Relaxed point defects in Te2Ta2O11 (Pnma)

Each is one defect in a periodic cell, named by the atoms that it adds and removes. Nearby atoms may have rearranged, and its site needn't be the most stable one. Unless it was free, the lattice is the bulk crystal's, which may come from another functional.

One O vacancy (O175Ta32Te32), relaxed in r2SCAN:
239
Lattice="-10.6782 0 0 16.0173 0 9.8476 0 27.02 0" pbc="T T T"
Ta -9.768 14.882 0.014
Ta -4.434 14.876 0.015
Te -10.218 18.458 0.009
Te -4.879 18.457 0.009
Te -10.218 22.072 0.009
Te -4.879 22.073 0.009
Ta -9.768 25.648 0.014
Ta -4.434 25.654 0.015
O -4.773 16.651 0.622
O 0.567 16.655 0.624
O -4.773 23.879 0.622
O 0.567 23.876 0.624
O -0.335 6.755 0.659
O -6.187 14.079 0.845
O -0.849 14.09 0.845
O -0.849 26.44 0.845
O -6.187 26.451 0.845
O -7.815 1.717 0.898
O -2.481 1.714 0.896
O -4.149 4.457 0.936
O 1.157 4.466 0.931
O 1.157 9.044 0.931
O -4.149 9.053 0.936
O -7.815 11.793 0.898
O -2.481 11.796 0.896
O -8.598 18.922 0.922
O -3.259 18.921 0.923
O -8.598 21.608 0.922
O -3.259 21.609 0.923
O -1.498 4.466 1.546
O -1.498 9.044 1.546
O -5.928 18.92 1.543
O -0.589 18.922 1.542
O -5.928 21.61 1.543
O -0.589 21.608 1.542
O -5.148 1.715 1.573
O 0.189 1.708 1.571
O -6.864 4.47 1.572
O -6.864 9.04 1.572
O -5.148 11.795 1.573
O 0.189 11.802 1.571
O -3.517 14.087 1.621
O 1.821 14.089 1.619
O -3.517 26.443 1.621
O 1.821 26.441 1.619
O -3.074 6.755 1.8
O 2.383 6.755 1.821
O -7.441 16.654 1.84
O -2.103 16.655 1.84
O -7.441 23.876 1.84
O -2.103 23.875 1.84
Ta 3.584 14.879 2.445
Ta 3.584 25.651 2.445
Ta -3.579 1.375 2.48
Ta 1.756 1.373 2.477
Te -3.114 4.943 2.479
Te 2.197 4.948 2.486
Te -3.114 8.567 2.479
Te 2.197 8.562 2.486
Ta -3.579 12.135 2.48
Ta 1.756 12.137 2.477
Ta -1.759 14.883 2.45
Te -2.21 18.458 2.456
Te 3.129 18.457 2.455
Te -2.21 22.072 2.456
Te 3.129 22.073 2.455
Ta -1.759 25.647 2.45
O -3.227 3.143 3.102
O 2.089 3.145 3.099
O -3.227 10.367 3.102
O 2.089 10.365 3.099
O -2.331 20.265 3.113
O 3.009 20.265 3.112
O -1.821 0.584 3.307
O 3.517 0.583 3.306
O -1.821 12.926 3.307
O 3.517 12.927 3.306
O -4.755 5.409 3.371
O 0.581 5.424 3.386
O -4.755 8.101 3.371
O 0.581 8.086 3.386
O -0.191 15.215 3.356
O 5.15 15.216 3.354
O -3.823 17.969 3.392
O 1.516 17.969 3.392
O -3.823 22.562 3.392
O 1.516 22.561 3.392
O -0.191 25.315 3.356
O 5.15 25.314 3.354
O -2.076 5.426 4.007
O 3.247 5.414 4.022
O -2.076 8.084 4.007
O 3.247 8.096 4.022
O -2.86 15.215 4.033
O 2.48 15.214 4.03
O -1.154 17.969 3.997
O 4.185 17.969 3.997
O -1.154 22.561 3.997
O 4.185 22.561 3.997
O -2.86 25.315 4.033
O 2.48 25.316 4.03
O 0.846 0.585 4.082
O 6.186 0.583 4.081
O 0.846 12.925 4.082
O 6.186 12.927 4.081
O 4.77 3.146 4.292
O -0.57 3.151 4.3
O -0.57 10.359 4.3
O 4.77 10.364 4.292
O 0.338 20.265 4.276
O 5.678 20.265 4.275
Ta -0.912 1.377 4.914
Ta 4.427 1.376 4.911
Te -0.458 4.949 4.927
Te 4.879 4.949 4.909
Te -0.458 8.561 4.927
Te 4.879 8.561 4.909
Ta -0.912 12.133 4.914
Ta 4.427 12.134 4.911
Ta 0.913 14.883 4.937
Ta 6.249 14.883 4.939
Te 0.46 18.458 4.933
Te 5.799 18.459 4.933
Te 0.46 22.072 4.933
Te 5.799 22.072 4.933
Ta 0.913 25.647 4.937
Ta 6.249 25.647 4.939
O 0.567 16.655 5.548
O 5.905 16.655 5.549
O 0.567 23.875 5.548
O 5.905 23.875 5.549
O -0.332 6.755 5.585
O 5.012 6.755 5.566
O 2.856 1.71 5.812
O 8.196 1.708 5.815
O 1.162 4.458 5.843
O 6.494 4.454 5.838
O 1.162 9.052 5.843
O 6.494 9.056 5.838
O 2.856 11.8 5.812
O 8.196 11.802 5.815
O -0.848 14.087 5.77
O 4.49 14.091 5.769
O 2.08 18.922 5.847
O 7.42 18.921 5.846
O 2.08 21.608 5.847
O 7.42 21.609 5.846
O -0.848 26.443 5.77
O 4.49 26.439 5.769
O 0.187 1.716 6.497
O 5.526 1.709 6.493
O 3.84 4.449 6.458
O 9.162 4.461 6.461
O 9.162 9.049 6.461
O 3.84 9.061 6.458
O 0.187 11.794 6.497
O 5.526 11.801 6.493
O 1.821 14.088 6.542
O 7.161 14.09 6.544
O 4.75 18.922 6.466
O 10.089 18.921 6.466
O 4.75 21.608 6.466
O 10.089 21.609 6.466
O 1.821 26.442 6.542
O 7.161 26.44 6.544
O 2.374 6.755 6.717
O 7.653 6.755 6.709
O 3.235 16.655 6.765
O 8.577 16.652 6.767
O 3.235 23.875 6.765
O 8.577 23.878 6.767
Ta 1.759 1.38 7.398
Ta 7.095 1.377 7.401
Te 2.23 4.953 7.381
Te 7.535 4.954 7.381
Te 2.23 8.557 7.381
Te 7.535 8.556 7.381
Ta 1.759 12.13 7.398
Ta 7.095 12.133 7.401
Ta 3.578 14.883 7.375
Ta 8.919 14.879 7.374
Te 3.129 18.459 7.38
Te 8.469 18.458 7.38
Te 3.129 22.071 7.38
Te 8.469 22.072 7.38
Ta 3.578 25.647 7.375
Ta 8.919 25.651 7.374
O 7.434 3.149 8.002
O 12.789 3.149 8.004
O 7.434 10.361 8.002
O 12.789 10.361 8.004
O 3.008 20.265 8.038
O 8.347 20.265 8.037
O 3.516 0.587 8.23
O 8.857 0.594 8.235
O 3.516 12.923 8.23
O 8.857 12.916 8.235
O 5.911 5.413 8.297
O 11.285 5.417 8.276
O 5.911 8.097 8.297
O 11.285 8.093 8.276
O 5.148 15.215 8.279
O 10.489 15.21 8.278
O 6.855 17.968 8.316
O 12.194 17.968 8.316
O 6.855 22.562 8.316
O 12.194 22.562 8.316
O 5.148 25.315 8.279
O 10.489 25.32 8.278
O 8.555 5.412 8.927
O 13.941 5.411 8.93
O 8.555 8.098 8.927
O 13.941 8.099 8.93
O 4.185 17.969 8.92
O 9.525 17.968 8.921
O 4.185 22.561 8.92
O 9.525 22.562 8.921
O 6.185 0.585 9.005
O 11.523 0.597 9.006
O 6.185 12.925 9.005
O 11.523 12.913 9.006
O 7.82 15.212 8.958
O 13.154 15.208 8.957
O 7.82 25.318 8.958
O 13.154 25.322 8.957
O 4.775 3.147 9.229
O 4.775 10.363 9.229
O 5.678 20.265 9.199
O 11.017 20.265 9.2
O 10.11 3.192 9.255
O 10.11 10.318 9.255
Ta 9.771 1.403 9.834
Ta 15.103 1.376 9.835
Te 10.22 4.994 9.846
Te 15.56 4.951 9.842
Te 10.22 8.516 9.846
Te 15.56 8.559 9.842
Ta 9.771 12.107 9.834
Ta 15.103 12.134 9.835
